Relaxed crystal structures

LaY2Hf6N9 (P-31m), relaxed in r2SCAN:
{"group": "P-31m", "cell": {"a": 5.679, "c": 8.238}, "sites": [["La", "1a", 0, 0, 0], ["Y", "2c", "1/3", "2/3", 0], ["Hf", "6k", 0.6656, 0, 0.3391], ["N", "6k", 0.3425, 0, 0.1978], ["N", "1b", 0, 0, 0.5], ["N", "2d", "1/3", "2/3", 0.5]]}

Ca2LaHf6N9 (P-31m), relaxed in r2SCAN:
{"group": "P-31m", "cell": {"a": 5.658, "c": 8.309}, "sites": [["La", "1a", 0, 0, 0], ["Ca", "2c", "1/3", "2/3", 0], ["Hf", "6k", 0.6631, 0, 0.3402], ["N", "6k", 0.3373, 0, 0.2005], ["N", "1b", 0, 0, 0.5], ["N", "2d", "1/3", "2/3", 0.5]]}

CaHf2N3 (Immm), relaxed in r2SCAN:
{"group": "Immm", "cell": {"a": 3.475, "b": 4.405, "c": 11.01}, "sites": [["Ca", "2a", 0, 0, 0], ["Hf", "4i", 0, 0, 0.3143], ["N", "2c", 0.5, 0.5, 0], ["N", "4j", 0.5, 0, 0.1999]]}
